Relaxed point defects in YScO3 (Ibca)

Each is one defect in a periodic cell, named by the atoms that it adds and removes. Nearby atoms may have rearranged, and its site needn't be the most stable one. Unless it was free, the lattice is the bulk crystal's, which may come from another functional.

O in place of one Sc atom (O49Sc15Y16, charge -4, atomic moments summing to 0.9 μB), loosely relaxed in r2SCAN:
80
Lattice="-10.1873 0 0 0 -10.2126 0 0 0 10.2933" pbc="T T T"
Y -2.562 -5.444 0.02
Y -7.571 -9.898 0.14
Y -7.607 -4.79 0.081
Y -2.556 -0.377 0.05
Y -0.015 -7.68 0.407
Y -5.187 -2.376 0.46
O -6.541 -8.203 1.128
O -7.123 -1.527 1.113
O -8.695 -6.318 1.246
O -3.52 -3.908 1.227
O -1.612 -8.989 1.256
O -3.965 -6.693 1.298
O -9.151 -3.658 1.32
O -1.04 -1.542 1.304
O -3.761 -1.228 1.64
O -9.05 -9.119 1.732
O -1.229 -6.218 1.672
O -6.268 -4.032 1.698
Sc -2.587 -7.705 2.626
Sc -7.681 -7.647 2.614
Sc -9.874 -5.121 2.601
Sc -4.703 -5.105 2.579
Sc -2.588 -2.547 2.561
Sc -0.384 -0.01 2.61
Sc -7.676 -2.594 2.66
O -6.271 -6.15 3.535
O -1.221 -4.012 3.525
O -9.044 -1.093 3.548
O -3.768 -8.995 3.604
O -1.055 -8.695 3.904
O -9.134 -6.592 3.913
O -3.499 -6.312 3.946
O -3.966 -3.562 3.885
O -8.685 -3.906 3.993
O -1.624 -1.266 3.965
O -6.918 -8.759 4.14
O -6.441 -1.877 4.059
Y -5.114 -7.722 4.756
Y -0.015 -2.551 4.805
Y -7.582 -0.337 5.111
Y -2.563 -9.882 5.164
Y -7.624 -5.425 5.154
Y -2.541 -4.789 5.161
Y -10.154 -7.685 5.544
Y -5.077 -2.568 5.557
O -8.598 -8.99 6.434
O -1.561 -6.355 6.361
O -6.686 -3.882 6.422
O -9.04 -1.545 6.439
O -3.443 -1.272 6.407
O -3.971 -8.676 6.478
O -6.189 -6.618 6.458
O -1.066 -3.606 6.463
O -1.174 -9.113 6.825
O -8.978 -6.205 6.834
O -3.877 -4.046 6.827
O -6.232 -1.125 6.875
Sc -2.541 -7.679 7.709
Sc -7.649 -7.609 7.741
Sc -9.75 -10.207 7.752
Sc -5.47 -5.116 7.772
Sc -0.345 -5.111 7.758
Sc -2.482 -2.574 7.761
Sc -7.598 -2.54 7.758
Sc -4.674 -0.082 7.848
O -6.237 -8.956 8.383
O -1.134 -1.126 8.647
O -3.896 -6.237 8.655
O -8.951 -4.001 8.663
O -1.082 -6.636 9.017
O -6.191 -3.546 9.05
O -3.805 -1.759 9.026
O -8.566 -1.196 9.04
O -3.286 -8.956 9.067
O -9.026 -8.663 9.069
O -6.677 -6.32 9.096
O -1.517 -3.885 9.125
O -5.417 -0.027 9.869
Y -5.06 -7.769 9.95
Y -10.103 -2.532 9.961

Y in place of one O atom (O47Sc16Y17, charge +1), loosely relaxed in r2SCAN:
80
Lattice="-10.1873 0 0 0 -10.2126 0 0 0 10.2933" pbc="T T T"
Y -5.085 -2.611 0.297
Y -10.173 -7.757 0.358
O -6.808 -1.411 1.071
O -1.684 -8.962 1.225
O -8.615 -6.396 1.167
O -3.497 -3.908 1.209
O -6.264 -8.85 1.258
O -3.987 -6.677 1.293
O -9.037 -3.613 1.312
O -1.251 -1.643 1.313
O -6.218 -4.175 1.547
O -3.918 -1.162 1.637
O -1.179 -6.232 1.651
Y -7.965 -0.071 2.412
Sc -7.445 -2.925 2.537
Sc -5.206 -10.193 2.596
Sc -2.541 -7.603 2.593
Sc -7.552 -7.369 2.592
Sc -9.872 -5.1 2.57
Sc -4.651 -5.135 2.577
Sc -2.585 -2.624 2.575
Sc -0.751 -0.02 2.608
O -3.882 -9.058 3.514
O -1.198 -4.007 3.506
O -6.231 -6.101 3.577
O -9.053 -6.563 3.846
O -6.352 -1.469 3.798
O -6.776 -8.917 3.923
O -1.222 -8.594 3.885
O -4.032 -3.578 3.861
O -9.329 -0.643 3.874
O -3.497 -6.341 3.951
O -8.609 -3.783 3.97
O -1.788 -1.3 3.971
Y -5.116 -7.642 4.818
Y -0.037 -2.483 4.804
Y -2.555 -9.851 5.203
Y -7.664 -5.375 5.196
Y -2.546 -4.777 5.165
Y -7.572 -0.276 5.406
Y -10.174 -7.661 5.472
Y -5.08 -2.529 5.503
O -6.662 -3.832 6.335
O -8.599 -8.921 6.404
O -3.959 -8.638 6.439
O -6.217 -6.602 6.437
O -1.586 -6.343 6.362
O -1.116 -3.548 6.439
O -3.484 -1.235 6.384
O -9.047 -1.556 6.456
O -1.178 -9.091 6.811
O -9.008 -6.182 6.801
O -3.902 -3.978 6.802
O -6.237 -1.144 6.905
Sc -9.853 -10.21 7.723
Sc -4.639 -10.211 7.709
Sc -7.647 -7.577 7.692
Sc -2.521 -7.642 7.723
Sc -5.432 -5.106 7.713
Sc -0.387 -5.094 7.732
Sc -7.653 -2.617 7.712
Sc -2.521 -2.569 7.732
O -6.207 -9.018 8.456
O -3.885 -6.215 8.636
O -9.015 -3.994 8.638
O -1.187 -1.109 8.634
O -9.017 -8.655 8.974
O -1.088 -6.67 9.014
O -6.218 -3.613 8.974
O -3.96 -1.561 8.999
O -8.59 -1.269 8.972
O -3.472 -8.977 9.068
O -6.666 -6.375 9.087
O -1.579 -3.851 9.106
Y -7.486 -9.948 9.907
Y -5.062 -7.666 9.92
Y -10.148 -2.483 9.992
Y -7.68 -4.828 10.213
Y -2.517 -5.447 10.285
Y -2.552 -0.358 10.262

Y in place of one O atom (O47Sc16Y17, charge +3), loosely relaxed in r2SCAN:
80
Lattice="-10.1873 0 0 0 -10.2126 0 0 0 10.2933" pbc="T T T"
Y -5.087 -2.622 0.315
Y -10.181 -7.729 0.355
O -1.653 -8.985 1.229
O -8.621 -6.366 1.18
O -3.512 -3.906 1.207
O -6.835 -1.348 1.157
O -6.344 -8.785 1.258
O -3.998 -6.688 1.313
O -9.055 -3.602 1.314
O -1.201 -1.615 1.296
O -6.281 -4.11 1.619
O -3.89 -1.159 1.607
O -1.194 -6.246 1.67
Y -7.822 -10.087 2.409
Sc -7.561 -2.874 2.545
Sc -2.527 -7.608 2.587
Sc -7.507 -7.215 2.609
Sc -9.891 -5.104 2.57
Sc -4.641 -5.105 2.582
Sc -2.544 -2.648 2.569
Sc -5.119 -0.063 2.62
Sc -0.718 -0.054 2.6
O -1.211 -4.02 3.496
O -3.895 -9.093 3.554
O -6.239 -6.055 3.583
O -9.139 -0.96 3.592
O -9.037 -6.568 3.838
O -6.226 -1.387 3.83
O -6.874 -8.839 3.932
O -1.168 -8.655 3.873
O -3.501 -6.348 3.948
O -4.002 -3.557 3.853
O -8.609 -3.818 3.966
O -1.731 -1.289 3.957
Y -5.093 -7.62 4.837
Y -0.046 -2.531 4.805
Y -2.527 -9.868 5.226
Y -7.677 -5.366 5.236
Y -2.561 -4.782 5.181
Y -7.584 -0.308 5.412
Y -10.181 -7.65 5.49
Y -5.074 -2.542 5.524
O -8.607 -8.937 6.393
O -3.959 -8.648 6.43
O -6.221 -6.6 6.44
O -1.597 -6.352 6.365
O -6.677 -3.822 6.352
O -1.128 -3.565 6.447
O -9.077 -1.533 6.43
O -3.489 -1.242 6.38
O -1.18 -9.085 6.825
O -9.016 -6.193 6.811
O -3.911 -3.989 6.811
O -6.259 -1.134 6.922
Sc -4.632 -10.21 7.702
Sc -7.655 -7.572 7.689
Sc -2.531 -7.643 7.729
Sc -5.44 -5.103 7.725
Sc -0.406 -5.112 7.73
Sc -7.671 -2.631 7.715
Sc -2.544 -2.584 7.73
Sc -9.872 -0.002 7.712
O -6.197 -9.005 8.431
O -3.898 -6.213 8.642
O -9.023 -4.012 8.622
O -1.197 -1.123 8.622
O -9.014 -8.69 8.997
O -1.1 -6.682 9.02
O -6.238 -3.588 8.993
O -3.992 -1.551 9.012
O -8.624 -1.296 9.002
O -3.489 -8.97 9.079
O -6.683 -6.362 9.084
O -1.606 -3.874 9.097
Y -7.455 -9.975 9.821
Y -5.078 -7.649 9.917
Y -0.006 -2.55 9.946
Y -7.686 -4.813 10.209
Y -2.538 -0.35 10.231
Y -2.532 -5.467 10.287

Y in place of one O atom (O47Sc16Y17, charge +5), loosely relaxed in r2SCAN:
80
Lattice="-10.1873 0 0 0 -10.2126 0 0 0 10.2933" pbc="T T T"
Y -0.016 -7.625 0.235
Y -5.065 -2.647 0.295
O -6.858 -1.386 1.133
O -1.422 -9.009 1.228
O -6.534 -8.796 1.182
O -8.606 -6.436 1.181
O -3.511 -3.918 1.203
O -3.992 -6.738 1.321
O -9.043 -3.639 1.321
O -1.178 -1.625 1.328
O -1.191 -6.224 1.635
O -6.259 -4.176 1.584
O -3.879 -1.142 1.601
Y -7.808 -10.162 2.423
Sc -7.51 -2.963 2.513
Sc -2.476 -7.584 2.587
Sc -7.411 -7.178 2.617
Sc -9.889 -5.124 2.58
Sc -4.617 -5.122 2.579
Sc -2.561 -2.692 2.568
Sc -5.076 -0.026 2.608
Sc -0.873 -0.131 2.722
O -3.858 -9.087 3.543
O -1.208 -4.023 3.496
O -6.205 -6.024 3.612
O -9.31 -0.753 3.585
O -9 -6.621 3.82
O -4.042 -3.545 3.842
O -6.366 -1.31 3.755
O -6.85 -8.836 3.874
O -1.168 -8.654 3.897
O -3.466 -6.349 3.931
O -8.609 -3.8 3.963
O -1.836 -1.318 3.993
Y -5.062 -7.597 4.847
Y -0.048 -2.522 4.804
Y -7.69 -5.362 5.244
Y -2.569 -4.765 5.181
Y -2.518 -9.844 5.291
Y -10.176 -7.654 5.523
Y -5.097 -2.527 5.523
Y -7.583 -0.245 5.479
O -6.681 -3.814 6.339
O -3.939 -8.618 6.436
O -6.233 -6.6 6.435
O -1.601 -6.341 6.353
O -1.136 -3.532 6.429
O -9.073 -1.515 6.415
O -3.519 -1.225 6.381
O -8.618 -8.929 6.496
O -9.018 -6.192 6.82
O -3.932 -3.958 6.795
O -1.173 -9.071 6.885
O -6.284 -1.112 6.987
Sc -4.589 -10.189 7.701
Sc -2.547 -7.617 7.723
Sc -7.619 -7.541 7.695
Sc -5.447 -5.081 7.714
Sc -0.421 -5.085 7.692
Sc -7.711 -2.67 7.704
Sc -2.562 -2.572 7.723
Sc -9.877 -0.03 7.773
O -6.133 -8.942 8.357
O -3.915 -6.199 8.635
O -9.045 -4.043 8.62
O -1.207 -1.144 8.637
O -1.096 -6.647 8.989
O -6.255 -3.58 8.988
O -3.999 -1.512 9.032
O -8.657 -1.36 9.029
O -3.466 -8.942 9.113
O -6.682 -6.345 9.073
O -1.64 -3.879 9.07
O -8.944 -8.855 9.2
Y -7.258 -10.144 9.655
Y -5.093 -7.622 9.904
Y -0.037 -2.607 9.954
Y -7.693 -4.829 10.195
Y -2.5 -0.33 10.232
Y -2.562 -5.457 10.265

Y in place of one O atom (O47Sc16Y17, charge -1, atomic moments summing to 1.6 μB), loosely relaxed in r2SCAN:
80
Lattice="-10.1873 0 0 0 -10.2126 0 0 0 10.2933" pbc="T T T"
Y -2.655 -0.365 0.03
Y -5.109 -2.526 0.31
Y -10.154 -7.796 0.366
O -1.687 -8.983 1.229
O -8.664 -6.336 1.158
O -3.504 -3.937 1.198
O -6.886 -1.38 1.162
O -6.484 -8.622 1.273
O -4.001 -6.697 1.281
O -9.04 -3.585 1.32
O -1.233 -1.649 1.321
O -6.25 -4.111 1.597
O -1.2 -6.246 1.654
O -3.89 -1.282 1.769
Y -7.975 -10.102 2.431
Sc -5.246 -10.14 2.391
Sc -2.558 -7.634 2.576
Sc -7.541 -7.272 2.566
Sc -9.892 -5.092 2.556
Sc -4.649 -5.126 2.561
Sc -7.471 -2.848 2.561
Sc -2.584 -2.651 2.574
Sc -0.729 -0.045 2.624
O -3.924 -9.068 3.489
O -1.2 -4.041 3.524
O -6.23 -6.039 3.594
O -6.343 -1.469 3.828
O -9.285 -0.805 3.831
O -1.235 -8.621 3.888
O -9.085 -6.495 3.857
O -3.495 -6.349 3.935
O -4.026 -3.608 3.871
O -6.824 -8.829 3.972
O -8.602 -3.772 3.973
O -1.785 -1.34 4.008
Y -5.125 -7.636 4.813
Y -0.048 -2.514 4.82
Y -2.591 -9.87 5.191
Y -7.664 -5.354 5.206
Y -2.552 -4.797 5.174
Y -7.591 -0.298 5.372
Y -10.163 -7.668 5.453
Y -5.07 -2.527 5.506
O -1.562 -6.357 6.337
O -6.662 -3.817 6.345
O -8.607 -8.929 6.39
O -3.96 -8.626 6.408
O -6.204 -6.556 6.434
O -1.091 -3.603 6.448
O -3.487 -1.25 6.398
O -9.065 -1.559 6.476
O -1.167 -9.112 6.771
O -9.003 -6.175 6.786
O -3.895 -4 6.797
O -6.247 -1.152 6.911
Sc -9.843 -10.195 7.734
Sc -2.522 -7.666 7.685
Sc -7.634 -7.578 7.711
Sc -5.424 -5.109 7.734
Sc -0.37 -5.122 7.738
Sc -7.653 -2.612 7.714
Sc -2.481 -2.568 7.738
Sc -4.656 -0.051 7.818
O -6.188 -8.915 8.297
O -3.879 -6.24 8.622
O -9.001 -4.002 8.64
O -1.171 -1.092 8.645
O -3.345 -8.985 8.989
O -8.978 -8.656 8.973
O -1.076 -6.689 9.002
O -6.222 -3.588 8.99
O -3.832 -1.744 9.004
O -8.583 -1.282 8.992
O -6.654 -6.354 9.106
O -1.541 -3.881 9.112
Y -7.347 -10.008 9.854
Y -5.04 -7.761 9.91
Y -10.159 -2.476 9.986
Y -7.666 -4.809 10.225
Y -2.523 -5.475 10.271

Y in place of one O atom (O47Sc16Y17, charge -3, atomic moments summing to 1.6 μB), loosely relaxed in r2SCAN:
80
Lattice="-10.1873 0 0 0 -10.2126 0 0 0 10.2933" pbc="T T T"
Y -2.56 -5.396 0.055
Y -5.135 -2.515 0.35
Y -0.029 -7.626 0.652
O -3.562 -3.832 1.198
O -9.058 -3.599 1.237
O -1.146 -1.608 1.24
O -6.746 -1.229 1.168
O -1.7 -8.964 1.323
O -6.25 -8.688 1.312
O -4.035 -6.596 1.319
O -8.56 -6.298 1.368
O -6.3 -4.026 1.619
O -3.928 -1.065 1.6
O -9.007 -9.093 1.713
O -1.258 -6.134 1.752
Sc -7.661 -2.576 2.531
Sc -2.568 -2.512 2.501
Sc -5.491 -0.007 2.548
Sc -2.645 -7.669 2.59
Sc -4.775 -5.069 2.581
Sc -9.794 -5.038 2.603
Sc -0.353 -10.149 2.724
Sc -7.694 -7.713 2.67
O -9.014 -1.233 3.305
O -3.937 -9.12 3.472
O -6.298 -6.209 3.517
O -1.209 -3.953 3.478
O -6.251 -1.552 3.822
O -1.755 -1.222 3.822
O -1.296 -8.52 3.853
O -9.092 -6.527 3.873
O -8.586 -3.843 3.926
O -3.987 -3.58 3.851
O -6.635 -8.999 3.976
O -3.528 -6.336 3.958
Y -5.083 -7.673 4.741
Y -0.07 -2.458 4.741
Y -2.494 -4.813 5.122
Y -7.79 -0.304 5.066
Y -2.475 -9.907 5.194
Y -10.009 -7.885 5.228
Y -7.627 -5.377 5.166
Y -5.092 -2.508 5.461
O -6.596 -3.844 6.346
O -8.865 -1.852 6.335
O -4.041 -8.69 6.433
O -6.014 -6.511 6.378
O -1.507 -6.384 6.436
O -1.139 -3.536 6.402
O -3.499 -1.246 6.363
O -8.564 -9.056 6.686
O -8.849 -6.319 6.763
O -3.856 -4.002 6.753
O -6.25 -1.068 6.793
O -1.281 -9.075 6.937
Sc -9.969 -0.382 7.477
Sc -7.245 -7.655 7.651
Sc -2.757 -7.62 7.661
Sc -5.38 -5.044 7.718
Sc -0.38 -4.987 7.733
Sc -7.558 -2.55 7.707
Sc -2.575 -2.589 7.707
Sc -4.721 -0.048 7.726
Y -10.041 -7.799 8.01
O -1.237 -1.281 8.548
O -8.966 -3.998 8.609
O -6.248 -9.138 8.693
O -3.852 -6.18 8.664
O -6.179 -3.582 9.006
O -3.967 -1.539 8.999
O -8.54 -1.288 9.015
O -3.517 -8.955 9.079
O -6.443 -6.304 9.052
O -1.601 -3.861 9.098
O -1.161 -6.585 9.165
Y -10.144 -2.545 9.929
Y -5.073 -7.694 10.021
Y -7.779 -9.851 10.237
Y -7.677 -4.922 10.223
Y -2.407 -0.276 10.228

Y in place of one O atom (O47Sc16Y17, charge +2, atomic moments summing to 0.8 μB), loosely relaxed in r2SCAN:
80
Lattice="-10.1873 0 0 0 -10.2126 0 0 0 10.2933" pbc="T T T"
Y -5.073 -2.621 0.295
Y -10.175 -7.737 0.359
O -6.81 -1.406 1.088
O -1.67 -8.966 1.224
O -8.613 -6.38 1.173
O -3.499 -3.909 1.208
O -6.261 -8.867 1.257
O -3.989 -6.684 1.298
O -9.029 -3.602 1.316
O -1.222 -1.626 1.309
O -6.236 -4.156 1.573
O -3.909 -1.157 1.622
O -1.183 -6.228 1.662
Y -7.914 -0.023 2.42
Sc -7.456 -2.913 2.532
Sc -5.175 -10.211 2.591
Sc -2.534 -7.598 2.587
Sc -7.547 -7.322 2.607
Sc -9.876 -5.092 2.568
Sc -4.645 -5.132 2.578
Sc -2.571 -2.633 2.57
Sc -0.757 -0.026 2.618
O -3.888 -9.076 3.529
O -1.201 -4.007 3.501
O -6.239 -6.086 3.576
O -9.051 -6.561 3.843
O -6.318 -1.45 3.798
O -9.294 -0.71 3.808
O -6.794 -8.906 3.926
O -1.21 -8.611 3.881
O -3.496 -6.343 3.949
O -4.023 -3.572 3.855
O -8.598 -3.778 3.962
O -1.78 -1.292 3.963
Y -5.109 -7.627 4.819
Y -0.045 -2.497 4.805
Y -2.545 -9.854 5.219
Y -7.671 -5.367 5.209
Y -2.552 -4.775 5.172
Y -7.581 -0.287 5.414
Y -10.179 -7.655 5.484
Y -5.08 -2.54 5.514
O -6.669 -3.83 6.344
O -8.602 -8.924 6.401
O -3.965 -8.642 6.433
O -6.224 -6.601 6.435
O -1.593 -6.344 6.364
O -1.122 -3.549 6.442
O -3.491 -1.237 6.379
O -9.058 -1.552 6.455
O -1.18 -9.088 6.82
O -9.011 -6.182 6.803
O -3.905 -3.982 6.806
O -6.243 -1.141 6.912
Sc -4.637 -10.209 7.705
Sc -7.654 -7.574 7.693
Sc -2.525 -7.64 7.727
Sc -5.436 -5.106 7.715
Sc -0.395 -5.101 7.728
Sc -7.663 -2.625 7.714
Sc -2.532 -2.572 7.729
Sc -9.86 0 7.72
O -6.205 -9.013 8.442
O -3.891 -6.217 8.639
O -9.019 -4.004 8.63
O -1.189 -1.112 8.633
O -9.018 -8.675 8.987
O -1.091 -6.674 9.013
O -6.224 -3.606 8.981
O -3.971 -1.554 9.004
O -8.607 -1.284 8.994
O -3.479 -8.972 9.073
O -6.671 -6.372 9.084
O -1.592 -3.86 9.098
Y -7.468 -9.963 9.874
Y -5.07 -7.662 9.921
Y -10.169 -2.521 9.971
Y -7.681 -4.827 10.208
Y -2.544 -0.351 10.25
Y -2.52 -5.459 10.286

Y in place of one O atom (O47Sc16Y17, charge +4, atomic moments summing to 0.5 μB), relaxed in r2SCAN:
80
Lattice="-10.1873 0 0 0 -10.2126 0 0 0 10.2933" pbc="T T T"
Y -0.012 -7.693 0.312
Y -5.082 -2.632 0.309
O -1.585 -8.994 1.23
O -6.421 -8.788 1.218
O -8.611 -6.408 1.181
O -3.512 -3.909 1.204
O -6.856 -1.352 1.155
O -3.996 -6.703 1.316
O -9.052 -3.622 1.316
O -1.184 -1.616 1.306
O -6.275 -4.134 1.607
O -3.891 -1.156 1.605
O -1.191 -6.24 1.658
Y -7.839 -10.101 2.408
Sc -7.543 -2.908 2.529
Sc -2.512 -7.603 2.585
Sc -7.453 -7.184 2.623
Sc -9.892 -5.113 2.576
Sc -4.629 -5.109 2.583
Sc -2.55 -2.666 2.568
Sc -5.11 -0.045 2.606
Sc -0.772 -0.091 2.655
O -3.888 -9.09 3.549
O -1.21 -4.021 3.498
O -6.222 -6.033 3.603
O -9.213 -0.879 3.6
O -9.017 -6.589 3.832
O -4.012 -3.551 3.849
O -6.286 -1.345 3.798
O -6.88 -8.828 3.9
O -1.161 -8.658 3.879
O -3.49 -6.351 3.943
O -8.61 -3.808 3.966
O -1.77 -1.295 3.961
Y -5.08 -7.611 4.846
Y -0.049 -2.53 4.808
Y -2.524 -9.857 5.247
Y -7.685 -5.359 5.247
Y -2.565 -4.779 5.183
Y -7.589 -0.285 5.436
Y -10.178 -7.653 5.505
Y -5.085 -2.534 5.517
O -6.676 -3.817 6.349
O -8.61 -8.933 6.436
O -3.946 -8.634 6.431
O -6.227 -6.597 6.44
O -1.595 -6.348 6.366
O -1.132 -3.555 6.442
O -9.078 -1.528 6.429
O -3.497 -1.237 6.376
O -1.176 -9.081 6.846
O -9.017 -6.195 6.817
O -3.92 -3.974 6.802
O -6.269 -1.125 6.945
Sc -4.608 -10.205 7.696
Sc -7.643 -7.557 7.695
Sc -2.536 -7.636 7.726
Sc -5.44 -5.093 7.721
Sc -0.412 -5.103 7.717
Sc -7.686 -2.648 7.712
Sc -2.553 -2.582 7.725
Sc -9.876 -0.016 7.735
O -6.158 -8.977 8.389
O -3.899 -6.206 8.639
O -9.031 -4.026 8.619
O -1.201 -1.133 8.63
O -1.09 -6.676 9.019
O -6.247 -3.587 8.994
O -3.999 -1.538 9.019
O -8.64 -1.323 9.019
O -3.477 -8.961 9.089
O -8.97 -8.757 9.083
O -6.677 -6.356 9.079
O -1.62 -3.88 9.084
Y -7.35 -10.047 9.732
Y -5.077 -7.635 9.909
Y -0.022 -2.581 9.946
Y -7.693 -4.827 10.203
Y -2.528 -0.347 10.233
Y -2.542 -5.462 10.28

Y in place of one O atom (O47Sc16Y17, charge -2, atomic moments summing to 0.7 μB), loosely relaxed in r2SCAN:
80
Lattice="-10.1873 0 0 0 -10.2126 0 0 0 10.2933" pbc="T T T"
Y -2.666 -0.331 0.05
Y -5.096 -2.529 0.297
Y -10.127 -7.807 0.379
O -1.616 -8.985 1.217
O -6.559 -8.62 1.236
O -8.668 -6.329 1.169
O -3.494 -3.92 1.205
O -6.822 -1.355 1.17
O -4.037 -6.633 1.266
O -9.05 -3.584 1.314
O -1.25 -1.638 1.321
O -1.213 -6.242 1.638
O -6.243 -4.1 1.589
O -3.891 -1.278 1.758
Sc -5.117 -9.986 2.197
Y -7.93 -10.149 2.47
Sc -2.625 -7.673 2.527
Sc -9.909 -5.09 2.548
Sc -0.706 -10.21 2.622
Sc -7.595 -7.289 2.593
Sc -4.664 -5.115 2.568
Sc -7.47 -2.84 2.588
Sc -2.581 -2.634 2.577
O -3.944 -9.065 3.538
O -1.205 -4.028 3.521
O -6.248 -6.04 3.604
O -9.268 -0.791 3.818
O -1.293 -8.609 3.891
O -9.109 -6.47 3.865
O -3.51 -6.352 3.924
O -4.015 -3.601 3.878
O -6.417 -1.584 3.912
O -6.82 -8.845 3.962
O -8.627 -3.776 3.975
O -1.765 -1.31 3.996
Y -5.138 -7.629 4.824
Y -0.048 -2.506 4.816
Y -2.608 -9.865 5.199
Y -7.68 -5.352 5.206
Y -2.545 -4.811 5.163
Y -10.161 -7.691 5.418
Y -7.559 -0.298 5.396
Y -5.079 -2.541 5.511
O -1.551 -6.365 6.329
O -8.605 -8.927 6.393
O -3.946 -8.591 6.413
O -6.217 -6.557 6.443
O -6.662 -3.836 6.358
O -1.081 -3.608 6.439
O -3.486 -1.26 6.403
O -9.057 -1.557 6.467
O -1.162 -9.115 6.767
O -9.011 -6.184 6.784
O -3.889 -4.025 6.795
O -6.244 -1.169 6.933
Sc -9.844 -10.197 7.735
Sc -2.515 -7.663 7.682
Sc -7.642 -7.58 7.721
Sc -5.426 -5.122 7.739
Sc -0.366 -5.13 7.738
Sc -7.66 -2.633 7.714
Sc -2.47 -2.568 7.734
Sc -4.67 -0.074 7.843
O -6.19 -8.907 8.288
O -3.88 -6.252 8.629
O -9 -4.009 8.649
O -1.16 -1.095 8.627
O -3.339 -8.993 8.97
O -8.976 -8.667 8.976
O -1.066 -6.687 9.011
O -6.218 -3.596 8.992
O -3.798 -1.761 9.012
O -8.581 -1.294 8.985
O -6.656 -6.356 9.113
O -1.532 -3.881 9.112
Y -7.331 -10.05 9.845
Y -5.025 -7.79 9.927
Y -10.165 -2.457 10.002
Y -7.66 -4.809 10.24
Y -2.523 -5.464 10.275

Y in place of one O atom (O47Sc16Y17, charge -4, atomic moments summing to 0.8 μB), relaxed in r2SCAN:
80
Lattice="-10.1873 0 0 0 -10.2126 0 0 0 10.2933" pbc="T T T"
Y -2.55 -5.405 0.065
Y -5.129 -2.529 0.34
Y -0.053 -7.628 0.752
O -6.741 -1.234 1.143
O -6.248 -8.703 1.222
O -3.551 -3.847 1.194
O -9.042 -3.571 1.233
O -1.14 -1.606 1.244
O -1.733 -8.968 1.339
O -4.04 -6.613 1.315
O -8.585 -6.295 1.358
O -6.29 -4.042 1.618
O -3.891 -1.096 1.566
O -9.017 -9.107 1.745
O -1.29 -6.108 1.776
Sc -2.567 -2.518 2.506
Sc -5.488 -0.03 2.474
Sc -2.691 -7.686 2.642
Sc -4.777 -5.108 2.595
Sc -9.815 -4.99 2.6
Sc -7.647 -2.548 2.565
Sc -0.358 -10.173 2.714
Sc -7.71 -7.725 2.729
O -9.005 -1.204 3.318
O -3.916 -9.144 3.492
O -6.321 -6.252 3.487
O -1.215 -3.922 3.494
O -6.578 -9.149 3.741
O -3.991 -3.598 3.85
O -6.237 -1.586 3.822
O -1.748 -1.213 3.814
O -1.252 -8.517 3.852
O -9.219 -6.451 3.853
O -8.574 -3.832 3.934
O -3.57 -6.361 3.995
Y -0.042 -2.422 4.748
Y -5.21 -7.775 4.781
Y -2.516 -4.82 5.116
Y -7.711 -0.171 5.145
Y -2.439 -9.895 5.205
Y -9.961 -7.862 5.242
Y -7.619 -5.434 5.156
Y -5.115 -2.525 5.458
O -6.629 -3.85 6.347
O -8.853 -1.829 6.327
O -3.519 -1.227 6.329
O -3.955 -8.658 6.421
O -5.885 -6.397 6.37
O -1.124 -3.531 6.4
O -1.498 -6.336 6.474
O -8.87 -6.331 6.824
O -3.848 -3.976 6.753
O -6.254 -1.124 6.826
O -8.666 -9.141 6.873
O -1.256 -9.039 6.977
Sc -7.155 -7.74 7.437
Sc -10.014 -0.43 7.453
Sc -2.739 -7.611 7.647
Sc -5.372 -5.03 7.731
Sc -0.403 -4.938 7.706
Sc -7.562 -2.552 7.699
Sc -2.6 -2.552 7.689
Sc -4.744 -0.007 7.679
Y -9.974 -7.808 8.062
O -8.993 -4.025 8.619
O -1.262 -1.278 8.581
O -6.245 -9.152 8.679
O -3.82 -6.169 8.677
O -6.477 -6.305 9.014
O -6.204 -3.564 9.022
O -3.984 -1.529 8.98
O -8.573 -1.301 9.022
O -3.509 -8.938 9.072
O -1.615 -3.869 9.068
O -1.032 -6.535 9.207
Y -10.153 -2.55 9.938
Y -5.101 -7.679 9.981
Y -7.789 -9.824 10.21
Y -7.658 -4.914 10.241
Y -2.434 -0.274 10.23
